Relaxed point defects in WSe4HfCl2 (C2)

Each is one defect in a periodic cell, named by the atoms that it adds and removes. Nearby atoms may have rearranged, and its site needn't be the most stable one. Unless it was free, the lattice is the bulk crystal's, which may come from another functional.

One interstitial W atom (Cl24Hf12Se48W13, charge +2), loosely relaxed in r2SCAN+rVV10:
97
Lattice="-9.8027 -5.8771 0.0111 -9.8027 5.8771 0.0111 2.5949 0 -19.7535" pbc="T T T"
W -5.574 -2.862 -19.739
W -7.205 0.088 -19.739
W -3.942 0.083 -19.743
Se -7.207 -3.851 -18.092
Se -10.472 -3.848 -18.085
Se -15.368 -0.913 -18.102
Se -12.111 -0.91 -18.092
Se -8.836 -0.909 -18.096
Se -5.573 -0.91 -18.086
Se -2.299 -0.91 -18.102
Se -13.737 2.029 -18.08
Se -10.472 2.033 -18.09
Se -7.201 2.034 -18.09
Se -3.937 2.033 -18.094
Se -8.836 4.97 -18.091
Se -16.707 -0.035 -15.098
Se -10.36 -0.021 -15.094
Se -3.747 -0.065 -14.971
Cl -8.19 -2.52 -14.495
Cl -8.249 2.477 -14.482
Cl -4.896 -3.349 -14.386
Cl -4.927 3.24 -14.385
Cl -11.501 3.37 -14.36
Cl -11.519 -3.409 -14.309
Se 0.884 0.004 -13.891
Se -12.237 -0.071 -13.687
Se -5.694 -0.088 -13.677
Hf -6.972 -4.199 -12.996
Hf -10.189 -1.731 -13.017
Hf -10.287 1.693 -12.956
Hf -7.027 4.124 -13.005
Hf -3.728 -1.746 -12.831
Hf -3.8 1.587 -12.849
Se -14.87 -0.062 -12.173
Se -8.318 0.012 -12.174
Se -1.59 0.014 -12.148
Cl -9.009 -3.325 -11.525
Cl -5.865 2.501 -11.469
Cl -9.096 3.336 -11.529
Cl -5.787 -2.6 -11.436
Cl -12.332 2.489 -11.417
Cl -12.361 -2.744 -11.236
Se -16.83 -0.042 -10.858
Se -10.237 -0.07 -10.842
Se -4.099 0 -10.527
W -1.971 1.011 -9.875
Se 0.158 0.006 -9.228
Se -13.303 -0.062 -8.885
Se -6.719 -0.04 -8.875
Cl -11.184 -2.744 -8.501
Cl -7.879 -3.371 -8.273
Cl -11.213 2.493 -8.311
Cl -7.955 3.283 -8.303
Cl -4.648 -2.536 -8.212
Cl -4.728 2.551 -8.218
Se -8.678 -0.057 -7.56
Se -15.229 0.016 -7.564
Se -2.349 0.014 -7.603
Hf -9.946 -4.286 -6.892
Hf -10.015 4.133 -6.905
Hf -13.261 1.698 -6.772
Hf -13.36 -1.725 -6.715
Hf -6.717 -1.748 -6.737
Hf -6.77 1.679 -6.747
Se -17.854 -0.082 -6.054
Se -11.313 -0.067 -6.04
Se -4.824 0.007 -5.862
Cl -12.029 -3.404 -5.425
Cl -8.82 -2.632 -5.357
Cl -8.847 2.531 -5.354
Cl -12.046 3.373 -5.367
Cl -5.498 -3.396 -5.26
Cl -5.557 3.364 -5.251
Se -0.194 -0.061 -4.779
Se -13.193 -0.018 -4.637
Se -6.838 -0.031 -4.633
Se -3.269 2.03 -1.654
Se -8.168 4.967 -1.653
Se -9.804 -3.845 -1.644
Se -6.54 -3.843 -1.648
Se -14.708 -0.909 -1.632
Se -11.434 -0.91 -1.636
Se -8.176 -0.913 -1.625
Se -4.906 -0.908 -1.647
Se -1.64 -0.91 -1.647
Se -13.072 2.033 -1.637
Se -9.807 2.029 -1.647
Se -6.534 2.026 -1.647
W -9.799 -5.794 0.005
W -14.701 -2.86 0.014
W -11.438 -2.859 0.012
W -4.901 -2.856 0.003
W -16.339 0.089 0.011
W -13.07 0.081 0.013
W -3.267 0.083 0.002
W -11.436 3.021 0.012
W -8.167 3.015 0

One interstitial W atom (Cl24Hf12Se48W13, charge +4), relaxed in r2SCAN+rVV10:
97
Lattice="-9.8027 -5.8771 0.0111 -9.8027 5.8771 0.0111 2.5949 0 -19.7535" pbc="T T T"
W -10.413 -0.07 -19.73
W -12.061 2.839 -19.734
W -8.793 2.854 -19.733
W -7.175 5.806 -19.72
Se -10.423 -4.032 -18.083
Se -7.172 -3.986 -18.09
Se -12.047 -1.164 -18.121
Se -15.312 -1.136 -18.086
Se -8.781 -1.071 -18.075
Se -5.537 -1.093 -18.103
Se -2.264 -1.085 -18.095
Se -7.169 1.847 -18.078
Se -13.701 1.879 -18.093
Se -10.422 1.874 -18.067
Se -3.897 1.872 -18.092
Se -8.818 4.797 -18.081
W -13.656 -1.761 -16.242
Se -4.069 0.015 -15.166
Se -13.405 0.206 -15.236
Se -17.172 0.121 -15.119
Cl -12.058 -3.028 -14.843
Cl -5.495 3.183 -14.788
Cl -5.385 -3.111 -14.577
Se -10.813 0.166 -14.648
Cl -8.581 -2.366 -14.444
Cl -8.596 2.659 -14.402
Cl -11.837 3.352 -14.449
Se -6.006 0.07 -13.858
Se 0.512 0.187 -13.803
Hf -4.06 1.747 -13.088
Hf -7.263 -4.027 -13.007
Hf -4.043 -1.633 -13.015
Hf -7.374 4.345 -12.985
Hf -10.378 -1.593 -12.815
Hf -10.511 1.972 -12.78
Se -15.068 0.085 -12.394
Se -2.06 0.142 -12.321
Se -8.584 0.187 -11.983
Cl -12.623 -2.268 -11.822
Cl -6.042 2.652 -11.67
Cl -6.038 -2.42 -11.528
Cl -12.644 2.571 -11.523
Cl -9.261 -3.281 -11.416
Cl -9.287 3.576 -11.378
Se -16.867 0.135 -10.892
Se -3.955 0.151 -10.932
Se -10.618 0.132 -10.804
Se -13.035 -0.027 -8.815
Se -6.479 -0.018 -8.807
Se 0.053 -0.012 -8.806
Cl -7.673 -3.364 -8.178
Cl -10.941 -2.548 -8.186
Cl -4.397 -2.546 -8.186
Cl -10.941 2.51 -8.177
Cl -4.404 2.51 -8.185
Cl -7.671 3.327 -8.181
Se -14.941 -0.019 -7.467
Se -8.378 -0.019 -7.46
Se -1.845 -0.016 -7.463
Hf -9.714 -4.137 -6.683
Hf -12.984 -1.755 -6.686
Hf -6.436 -1.775 -6.692
Hf -12.986 1.708 -6.688
Hf -6.439 1.733 -6.691
Hf -9.714 4.099 -6.681
Se -17.59 -0.023 -5.89
Se -11.048 -0.023 -5.898
Se -4.512 -0.022 -5.912
Cl -11.753 -3.362 -5.184
Cl -5.217 -3.37 -5.187
Cl -8.483 -2.553 -5.176
Cl -8.48 2.509 -5.179
Cl -11.76 3.319 -5.182
Cl -5.22 3.323 -5.183
Se -12.973 -0.028 -4.582
Se -6.426 -0.029 -4.591
Se 0.099 -0.029 -4.595
Se -6.492 -4.019 -1.673
Se -8.131 -1.083 -1.653
Se -3.214 1.844 -1.679
Se -9.778 1.853 -1.662
Se -6.503 1.85 -1.66
Se -9.777 -4.018 -1.639
Se -14.656 -1.075 -1.625
Se -11.398 -1.073 -1.642
Se -4.86 -1.094 -1.647
Se -1.584 -1.071 -1.643
Se -13.02 1.866 -1.636
Se -8.129 4.804 -1.622
W -11.406 -3.014 0.013
W -8.13 -3.033 -0.004
W -9.759 -0.086 0.01
W -6.496 -0.1 0.003
W -3.23 -0.089 0.003
W -16.289 -0.045 0.016
W -8.145 2.82 -0.008
W -4.84 2.806 -0.028

One interstitial W atom (Cl24Hf12Se48W13, charge +6), loosely relaxed in r2SCAN+rVV10:
97
Lattice="-9.8027 -5.8771 0.0111 -9.8027 5.8771 0.0111 2.5949 0 -19.7535" pbc="T T T"
W -8.721 2.984 -19.721
Se -7.089 -3.866 -18.112
Se -10.286 -3.836 -18.094
Se -15.238 -0.925 -18.099
Se -12.006 -0.922 -18.111
Se -8.717 -0.91 -18.103
Se -5.454 -0.924 -18.119
Se -2.203 -0.934 -18.115
Se -13.611 2.021 -18.098
Se -10.361 2 -18.084
Se -7.073 1.999 -18.089
Se -3.828 2.025 -18.096
Se -8.699 5.051 -18.095
W -8.782 -5.019 -16.118
Se -0.821 0.002 -15.268
Se -4.041 -0.023 -15.06
Cl -8.463 -2.934 -14.971
Se -10.559 -0.074 -15.043
Se -16.792 -0.17 -14.923
Cl -5.169 -3.364 -14.481
Cl -8.573 2.651 -14.478
Cl -11.84 3.196 -14.508
Cl -11.911 -3.227 -14.443
Cl -5.26 3.221 -14.379
Se -12.544 0.032 -13.796
Se -5.939 -0.067 -13.697
Hf -7.055 -4.125 -12.986
Hf -3.941 -1.751 -12.956
Hf -10.562 1.698 -12.96
Hf -10.732 -1.684 -12.873
Hf -3.975 1.648 -12.906
Hf -7.201 3.904 -12.825
Se -8.614 -0.102 -12.223
Se -1.973 -0.034 -12.215
Se -15.128 -0.086 -12.057
Cl -9.316 -3.562 -11.927
Cl -12.56 2.481 -11.474
Cl -9.334 3.371 -11.52
Cl -6.017 -2.577 -11.449
Cl -12.612 -2.546 -11.394
Cl -6.032 2.42 -11.338
Se -17.219 -0.022 -11
Se -3.844 -0.072 -10.816
Se -10.472 -0.006 -10.789
Se -0.147 0.004 -8.861
Se -13.147 -0.003 -8.792
Se -6.578 -0.006 -8.686
Cl -7.854 -3.349 -8.273
Cl -7.844 3.349 -8.262
Cl -4.559 -2.601 -8.181
Cl -11.057 -2.5 -8.161
Cl -11.062 2.505 -8.168
Cl -4.549 2.587 -8.167
Se -2.044 -0.001 -7.507
Se -15.04 -0.006 -7.43
Se -8.426 -0.003 -7.354
Hf -9.9 -4.171 -6.71
Hf -6.589 -1.984 -6.693
Hf -13.07 -1.713 -6.659
Hf -13.072 1.711 -6.666
Hf -6.586 1.974 -6.688
Hf -9.899 4.168 -6.711
Se -4.777 -0.003 -6.019
Se -17.737 0.001 -5.943
Se -11.129 0.005 -5.857
Cl -11.909 -3.381 -5.19
Cl -8.613 -2.608 -5.191
Cl -8.61 2.601 -5.196
Cl -11.918 3.381 -5.191
Cl -5.319 -3.356 -5.124
Cl -5.328 3.349 -5.111
Se -6.653 -0.015 -4.714
Se -0.028 -0.012 -4.606
Se -13.054 -0.007 -4.548
Se -9.674 -3.854 -1.665
Se -6.407 -3.856 -1.67
Se -11.318 -0.912 -1.673
Se -8.043 -0.916 -1.655
Se -4.795 -0.924 -1.674
Se -9.703 2.023 -1.651
Se -6.426 2.024 -1.664
Se -3.155 2.019 -1.655
Se -8.039 4.947 -1.68
Se -14.595 -0.935 -1.643
Se -1.527 -0.934 -1.621
Se -12.933 2.017 -1.646
W -14.598 -2.877 0.005
W -8.033 -2.865 -0.016
W -11.3 -2.84 -0.021
W -19.449 0.071 -0.012
W -16.227 0.08 -0.002
W -12.951 0.063 0
W -9.686 0.065 -0.008
W -6.409 0.089 -0.005
W -3.197 0.065 -0.009
W -14.567 3.003 0.001
W -8.057 3.012 -0.004

One interstitial W atom (Cl24Hf12Se48W13, charge -2), loosely relaxed in r2SCAN+rVV10:
97
Lattice="-9.8027 -5.8771 0.0111 -9.8027 5.8771 0.0111 2.5949 0 -19.7535" pbc="T T T"
W -7.183 -5.833 -19.726
W -12.087 -2.898 -19.721
W -8.819 -2.899 -19.726
W -5.551 -2.899 -19.73
W -2.286 -2.896 -19.729
W -13.72 0.045 -19.717
W -10.453 0.043 -19.723
W -7.186 0.046 -19.727
W -3.918 0.043 -19.73
W -0.652 0.046 -19.734
W -8.818 2.979 -19.726
W -5.553 2.978 -19.726
Se -10.449 -3.886 -18.063
Se -7.183 -3.884 -18.07
Se -15.349 -0.95 -18.061
Se -12.089 -0.953 -18.067
Se -8.813 -0.952 -18.073
Se -5.556 -0.954 -18.078
Se -2.281 -0.947 -18.075
Se -13.718 1.99 -18.057
Se -10.449 1.993 -18.068
Se -7.184 1.99 -18.065
Se -3.915 1.992 -18.073
Se -8.82 4.925 -18.074
Se -10.445 -0.011 -15.088
Se -17.035 -0.009 -15.007
Se -4.05 -0.012 -14.997
Cl -11.802 -3.323 -14.49
Cl -5.191 -3.292 -14.451
Cl -11.799 3.296 -14.492
Cl -5.189 3.266 -14.454
Cl -8.487 -2.62 -14.371
Cl -8.489 2.598 -14.37
Se 0.198 -0.011 -14.248
Se -12.624 -0.012 -13.837
Se -6.008 -0.014 -13.701
Hf -10.609 -1.682 -13.04
Hf -10.609 1.658 -13.037
Hf -4.025 -1.708 -12.876
Hf -4.025 1.683 -12.876
Hf -7.14 4.25 -12.853
Hf -7.139 -4.277 -12.85
Se -1.982 -0.014 -12.359
Se -14.901 -0.014 -12.215
Se -8.612 -0.013 -12.176
W 0.515 -0.012 -11.899
Cl -9.287 -3.427 -11.483
Cl -12.539 -2.55 -11.486
Cl -12.54 2.522 -11.485
Cl -9.288 3.399 -11.483
Cl -6.002 -2.594 -11.418
Cl -6.004 2.565 -11.42
Se -10.579 -0.015 -10.868
Se -4.136 -0.014 -10.703
Se -17.073 -0.018 -10.411
Se 0.154 -0.022 -9.092
Se -6.454 -0.022 -9.046
Se -13.061 -0.024 -8.878
Cl -7.735 -3.331 -8.26
Cl -7.737 3.284 -8.261
Cl -4.432 -2.572 -8.234
Cl -10.997 -2.525 -8.248
Cl -10.994 2.475 -8.246
Cl -4.432 2.525 -8.233
Se -14.986 -0.024 -7.521
Se -8.476 -0.025 -7.505
Se -1.931 -0.025 -7.514
Hf -9.799 -4.189 -6.835
Hf -6.501 -1.694 -6.825
Hf -6.502 1.648 -6.826
Hf -9.799 4.142 -6.834
Hf -13.035 -1.727 -6.74
Hf -13.034 1.679 -6.742
Se -17.654 -0.023 -6.072
Se -4.517 -0.023 -5.97
Se -11.053 -0.025 -5.921
Cl -11.81 -3.366 -5.268
Cl -5.303 -3.362 -5.293
Cl -8.562 -2.599 -5.294
Cl -8.56 2.549 -5.298
Cl -11.811 3.314 -5.265
Cl -5.308 3.315 -5.288
Se -6.525 -0.025 -4.687
Se 0.081 -0.025 -4.693
Se -13.058 -0.026 -4.632
Se -9.783 -3.885 -1.63
Se -6.515 -3.887 -1.636
Se -11.412 -0.953 -1.625
Se -4.878 -0.952 -1.631
Se -14.687 -0.949 -1.62
Se -8.152 -0.949 -1.629
Se -1.615 -0.947 -1.637
Se -13.053 1.994 -1.623
Se -9.783 1.99 -1.634
Se -6.517 1.992 -1.632
Se -3.25 1.99 -1.64
Se -8.142 4.923 -1.625

One interstitial W atom (Cl24Hf12Se48W13, charge -4, atomic moments summing to 1.5 μB), loosely relaxed in r2SCAN+rVV10:
97
Lattice="-9.8027 -5.8771 0.0111 -9.8027 5.8771 0.0111 2.5949 0 -19.7535" pbc="T T T"
W -7.162 -5.832 -19.74
W -8.618 -3.071 -19.708
W -5.601 -2.866 -19.735
W -13.767 0.295 -19.696
W -10.538 0.595 -19.708
W -10.868 -1.932 -19.596
Se -10.528 -3.928 -18.066
Se -15.292 -1.007 -18.133
Se -5.699 -0.96 -18.057
Se -8.939 -0.901 -18.094
Se -2.39 -0.861 -18.113
Se -7.281 2.022 -18.098
Se -8.827 5.011 -18.079
Se -7.101 -3.965 -17.986
Se -3.944 -3.705 -18.034
Se -12.103 -0.514 -17.955
Se -4.112 1.896 -18.02
Se -10.479 2.321 -17.958
Se -16.947 -0.053 -14.991
Se -3.96 -0.051 -14.956
Se -10.461 -0.035 -14.977
Cl -11.716 -3.361 -14.366
Cl -5.162 -3.342 -14.352
Cl -8.434 -2.573 -14.4
Cl -8.437 2.489 -14.389
Cl -11.715 3.278 -14.363
Cl -5.158 3.254 -14.354
Se 0.579 -0.043 -13.769
Se -12.476 -0.038 -13.703
Se -5.922 -0.041 -13.632
Hf -7.228 -4.236 -12.904
Hf -10.498 -1.731 -12.877
Hf -10.499 1.651 -12.869
Hf -7.227 4.149 -12.899
Hf -3.938 -1.708 -12.793
Hf -3.936 1.623 -12.797
Se -1.93 -0.042 -12.189
Se -15.051 -0.041 -12.131
Se -8.515 -0.042 -12.129
Cl -9.292 -3.394 -11.454
Cl -6.027 -2.607 -11.413
Cl -12.547 -2.546 -11.403
Cl -12.548 2.462 -11.398
Cl -6.022 2.523 -11.411
Cl -9.291 3.309 -11.444
Se -17.082 -0.041 -10.744
Se -10.503 -0.045 -10.725
Se -4.056 -0.042 -10.596
Se -6.344 -0.043 -9.129
Se 0.09 -0.044 -9.004
Se -12.936 -0.048 -8.94
Cl -7.672 -3.419 -8.318
Cl -10.924 -2.57 -8.255
Cl -4.383 -2.616 -8.312
Cl -10.923 2.482 -8.262
Cl -4.38 2.523 -8.298
Cl -7.666 3.326 -8.317
Se -14.95 -0.047 -7.564
Se -1.897 -0.045 -7.574
Se -8.49 -0.047 -7.546
Hf -6.475 -1.714 -6.941
Hf -6.477 1.618 -6.931
Hf -9.716 -4.236 -6.839
Hf -12.977 -1.731 -6.789
Hf -12.977 1.645 -6.8
Hf -9.714 4.144 -6.843
Se -4.489 -0.05 -6.085
Se -17.536 -0.045 -6.016
Se -10.975 -0.042 -5.952
Cl -5.25 -3.343 -5.373
Cl -8.499 -2.61 -5.351
Cl -8.502 2.51 -5.36
Cl -5.254 3.249 -5.358
Cl -11.77 -3.397 -5.306
Cl -11.774 3.308 -5.312
Se -6.474 -0.06 -4.792
Se 0.091 -0.054 -4.727
Se -13.059 -0.036 -4.694
Se -6.856 1.879 -1.972
Se -13.096 2.277 -1.76
Se -9.718 -3.942 -1.712
Se -6.545 -3.745 -1.681
Se -8.328 -0.985 -1.695
Se -4.983 -0.891 -1.677
Se -1.6 -0.882 -1.69
Se -3.211 1.937 -1.687
Se -9.93 1.993 -1.662
Se -14.725 -0.651 -1.599
Se -8.078 4.91 -1.592
Se -11.574 -0.944 -1.538
W -5.274 2.282 -0.197
W -4.906 -2.76 0.004
W -6.728 -0.024 -0.019
W -3.261 0.044 -0.035
W -9.869 0.06 0.012
W -8.208 2.854 -0.042
W -11.486 3.108 0.004

One interstitial W atom (Cl24Hf12Se48W13, charge +1, atomic moments summing to 0.9 μB), loosely relaxed in r2SCAN+rVV10:
97
Lattice="-9.8027 -5.8771 0.0111 -9.8027 5.8771 0.0111 2.5949 0 -19.7535" pbc="T T T"
W -5.574 -2.86 -19.739
W -7.207 0.089 -19.737
Se -10.473 -3.847 -18.08
Se -7.207 -3.848 -18.089
Se -15.364 -0.913 -18.099
Se -12.113 -0.911 -18.092
Se -8.836 -0.909 -18.093
Se -5.573 -0.91 -18.084
Se -2.298 -0.909 -18.1
Se -13.738 2.028 -18.078
Se -10.472 2.035 -18.088
Se -7.2 2.035 -18.086
Se -3.937 2.032 -18.094
Se -8.84 4.969 -18.088
Se -16.723 -0.034 -15.109
Se -10.348 -0.024 -15.104
Se -3.74 -0.065 -14.967
Cl -8.183 -2.521 -14.495
Cl -8.242 2.478 -14.482
Cl -4.895 -3.353 -14.392
Cl -4.928 3.245 -14.393
Cl -11.497 3.372 -14.361
Cl -11.52 -3.41 -14.303
Se 0.877 0.005 -13.89
Se -12.233 -0.072 -13.705
Se -5.693 -0.089 -13.682
Hf -6.972 -4.213 -13.002
Hf -10.183 -1.723 -13.028
Hf -10.281 1.685 -12.968
Hf -7.027 4.14 -13.012
Hf -3.811 1.595 -12.857
Hf -3.731 -1.754 -12.837
Se -14.863 -0.063 -12.184
Se -8.31 0.012 -12.178
Se -1.599 0.014 -12.141
Cl -9.014 -3.328 -11.53
Cl -5.867 2.507 -11.475
Cl -9.097 3.338 -11.535
Cl -5.787 -2.605 -11.442
Cl -12.332 2.482 -11.422
Cl -12.37 -2.74 -11.236
Se -10.239 -0.07 -10.855
Se -16.809 -0.04 -10.85
Se -4.114 -0.006 -10.543
W -1.971 1.018 -9.875
Se 0.172 -0.004 -9.209
Se -13.305 -0.066 -8.875
Se -6.738 -0.037 -8.881
Cl -11.176 -2.74 -8.498
Cl -7.877 -3.366 -8.267
Cl -11.214 2.486 -8.307
Cl -7.955 3.277 -8.298
Cl -4.646 -2.535 -8.206
Cl -4.727 2.551 -8.212
Se -15.237 0.016 -7.555
Se -2.342 0.015 -7.61
Se -8.683 -0.059 -7.546
Hf -9.934 -4.28 -6.885
Hf -10.013 4.125 -6.902
Hf -13.266 1.689 -6.761
Hf -13.366 -1.718 -6.702
Hf -6.717 -1.733 -6.73
Hf -6.771 1.667 -6.74
Se -17.854 -0.085 -6.048
Se -11.315 -0.069 -6.023
Se -4.819 0.008 -5.863
Cl -12.027 -3.406 -5.429
Cl -8.818 -2.628 -5.35
Cl -12.05 3.375 -5.367
Cl -5.504 -3.396 -5.26
Cl -8.849 2.528 -5.348
Cl -5.562 3.361 -5.248
Se -0.201 -0.061 -4.784
Se -13.2 -0.02 -4.624
Se -6.824 -0.03 -4.622
Se -6.541 -3.842 -1.653
Se -4.902 -0.909 -1.651
Se -9.806 2.028 -1.65
Se -3.268 2.03 -1.659
Se -8.169 4.967 -1.655
Se -9.804 -3.845 -1.645
Se -14.709 -0.909 -1.635
Se -11.432 -0.91 -1.638
Se -8.18 -0.913 -1.629
Se -1.641 -0.909 -1.649
Se -13.072 2.036 -1.639
Se -6.534 2.029 -1.65
W -9.801 -5.794 0.007
W -14.701 -2.86 0.014
W -11.438 -2.86 0.012
W -4.904 -2.856 0.003
W -16.338 0.09 0.009
W -13.069 0.085 0.013
W -6.535 0.083 0.008
W -3.267 0.088 0.002
W -11.432 3.021 0.012
W -8.168 3.017 0

One interstitial W atom (Cl24Hf12Se48W13, charge +3, atomic moments summing to 1 μB), relaxed in r2SCAN+rVV10:
97
Lattice="-9.8027 -5.8771 0.0111 -9.8027 5.8771 0.0111 2.5949 0 -19.7535" pbc="T T T"
W -8.792 2.859 -19.736
W -7.187 5.809 -19.729
Se -10.426 -4.022 -18.085
Se -7.17 -3.986 -18.098
Se -15.305 -1.115 -18.1
Se -12.059 -1.132 -18.13
Se -8.783 -1.069 -18.076
Se -5.537 -1.092 -18.105
Se -2.264 -1.084 -18.095
Se -13.7 1.872 -18.1
Se -10.423 1.876 -18.076
Se -7.167 1.854 -18.082
Se -3.897 1.878 -18.087
Se -8.817 4.799 -18.083
W -13.662 -1.779 -16.219
Se -4.082 0.012 -15.153
Se -13.443 0.191 -15.203
Se -17.171 0.114 -15.115
Cl -12.052 -3.052 -14.827
Cl -5.51 3.158 -14.773
Cl -5.388 -3.112 -14.563
Se -10.816 0.16 -14.643
Cl -8.578 -2.37 -14.441
Cl -8.602 2.655 -14.397
Cl -11.843 3.35 -14.437
Se -6.013 0.062 -13.834
Se 0.507 0.183 -13.805
Hf -4.065 1.741 -13.072
Hf -7.267 -4.034 -13
Hf -4.047 -1.635 -13
Hf -7.382 4.34 -12.978
Hf -10.38 -1.59 -12.819
Hf -10.514 1.956 -12.777
Se -15.077 0.078 -12.388
Se -2.065 0.137 -12.308
Se -8.585 0.181 -11.972
Cl -12.629 -2.27 -11.819
Cl -6.047 2.652 -11.657
Cl -6.039 -2.433 -11.516
Cl -12.646 2.564 -11.515
Cl -9.267 -3.284 -11.418
Cl -9.297 3.57 -11.379
Se -16.882 0.128 -10.884
Se -3.96 0.148 -10.914
Se -10.626 0.123 -10.799
Se -13.025 -0.024 -8.819
Se -6.466 -0.013 -8.827
Se 0.069 -0.005 -8.823
Cl -7.659 -3.37 -8.171
Cl -10.933 -2.552 -8.18
Cl -4.39 -2.545 -8.188
Cl -10.93 2.516 -8.173
Cl -4.397 2.515 -8.187
Cl -7.657 3.337 -8.177
Se -14.934 -0.019 -7.47
Se -8.387 -0.018 -7.497
Se -1.853 -0.017 -7.496
Hf -9.706 -4.169 -6.684
Hf -12.977 -1.749 -6.686
Hf -6.433 -1.743 -6.698
Hf -12.979 1.706 -6.689
Hf -6.438 1.706 -6.697
Hf -9.702 4.135 -6.687
Se -17.568 -0.017 -5.87
Se -11.038 -0.02 -5.895
Se -4.494 -0.018 -5.902
Cl -11.751 -3.365 -5.19
Cl -5.214 -3.364 -5.201
Cl -8.486 -2.546 -5.194
Cl -8.484 2.506 -5.197
Cl -11.755 3.324 -5.191
Cl -5.219 3.323 -5.196
Se -12.967 -0.028 -4.58
Se -6.427 -0.029 -4.591
Se 0.1 -0.029 -4.588
Se -6.492 -4.011 -1.678
Se -8.129 -1.077 -1.654
Se -3.218 1.849 -1.677
Se -9.775 1.856 -1.663
Se -6.501 1.852 -1.662
Se -9.776 -4.013 -1.643
Se -14.648 -1.075 -1.635
Se -11.389 -1.073 -1.649
Se -4.859 -1.087 -1.649
Se -1.595 -1.07 -1.65
Se -13.021 1.869 -1.639
Se -8.137 4.801 -1.631
W -11.406 -3.01 0.012
W -8.124 -3.029 -0.007
W -16.289 -0.061 -0.003
W -12.996 -0.067 0.015
W -9.761 -0.083 0.01
W -6.494 -0.094 0.004
W -3.23 -0.084 0.005
W -14.661 2.846 0.015
W -8.138 2.824 -0.01
W -4.848 2.815 -0.026

One interstitial W atom (Cl24Hf12Se48W13, charge -1, atomic moments summing to 0.6 μB), loosely relaxed in r2SCAN+rVV10:
97
Lattice="-9.8027 -5.8771 0.0111 -9.8027 5.8771 0.0111 2.5949 0 -19.7535" pbc="T T T"
W -7.181 -5.831 -19.729
W -12.083 -2.895 -19.725
W -8.817 -2.898 -19.729
W -5.549 -2.899 -19.733
W -2.284 -2.895 -19.731
W -13.718 0.048 -19.72
W -10.45 0.045 -19.725
W -7.184 0.049 -19.73
W -3.916 0.046 -19.733
W -0.648 0.049 -19.736
W -8.814 2.982 -19.728
W -5.551 2.981 -19.729
Se -10.447 -3.884 -18.068
Se -7.181 -3.884 -18.074
Se -12.086 -0.95 -18.073
Se -8.81 -0.95 -18.078
Se -5.555 -0.953 -18.085
Se -15.346 -0.948 -18.066
Se -2.279 -0.944 -18.08
Se -13.716 1.991 -18.061
Se -10.447 1.995 -18.072
Se -7.181 1.992 -18.068
Se -3.912 1.996 -18.08
Se -8.816 4.928 -18.077
Se -10.428 -0.014 -15.075
Se -17.043 -0.014 -14.972
Se -4.068 -0.015 -15.048
Cl -11.81 -3.346 -14.497
Cl -5.23 -3.321 -14.465
Cl -11.807 3.315 -14.499
Cl -5.225 3.291 -14.467
Cl -8.495 -2.626 -14.333
Cl -8.496 2.596 -14.332
Se 0.253 -0.014 -14.228
Se -12.647 -0.015 -13.838
Se -6.01 -0.015 -13.747
Hf -10.632 -1.683 -13.042
Hf -10.632 1.653 -13.039
Hf -4.043 -1.736 -12.948
Hf -4.042 1.706 -12.946
Hf -7.16 -4.271 -12.802
Hf -7.16 4.241 -12.805
Se -2.039 -0.017 -12.335
Se -14.886 -0.016 -12.211
Se -8.642 -0.015 -12.123
W 0.454 -0.015 -11.864
Cl -9.309 -3.438 -11.452
Cl -12.565 -2.567 -11.499
Cl -12.566 2.535 -11.499
Cl -9.309 3.405 -11.452
Cl -6.011 -2.558 -11.423
Cl -6.011 2.528 -11.424
Se -10.629 -0.017 -10.873
Se -4.06 -0.017 -10.796
Se -17.043 -0.017 -10.451
Se 0.171 -0.021 -9.103
Se -13.07 -0.024 -8.886
Se -6.475 -0.023 -8.932
Cl -7.717 -3.319 -8.251
Cl -10.986 -2.522 -8.266
Cl -10.984 2.471 -8.265
Cl -7.717 3.272 -8.253
Cl -4.425 -2.551 -8.226
Cl -4.425 2.504 -8.223
Se -1.905 -0.025 -7.553
Se -14.991 -0.024 -7.535
Se -8.439 -0.024 -7.533
Hf -9.786 -4.176 -6.838
Hf -13.033 -1.729 -6.754
Hf -6.478 -1.715 -6.767
Hf -13.033 1.681 -6.757
Hf -6.479 1.668 -6.768
Hf -9.786 4.129 -6.838
Se -17.657 -0.024 -6.079
Se -11.067 -0.024 -5.943
Se -4.509 -0.022 -5.922
Cl -11.799 -3.366 -5.29
Cl -5.285 -3.384 -5.272
Cl -8.554 -2.587 -5.287
Cl -8.553 2.536 -5.291
Cl -11.8 3.314 -5.287
Cl -5.29 3.336 -5.268
Se -6.517 -0.026 -4.653
Se 0.076 -0.026 -4.704
Se -13.022 -0.026 -4.637
Se -9.78 -3.884 -1.631
Se -6.512 -3.885 -1.636
Se -11.408 -0.951 -1.625
Se -4.874 -0.95 -1.63
Se -14.684 -0.946 -1.621
Se -8.15 -0.948 -1.629
Se -1.612 -0.946 -1.637
Se -13.049 1.997 -1.623
Se -9.781 1.993 -1.635
Se -6.514 1.995 -1.632
Se -3.246 1.991 -1.642
Se -8.14 4.926 -1.627
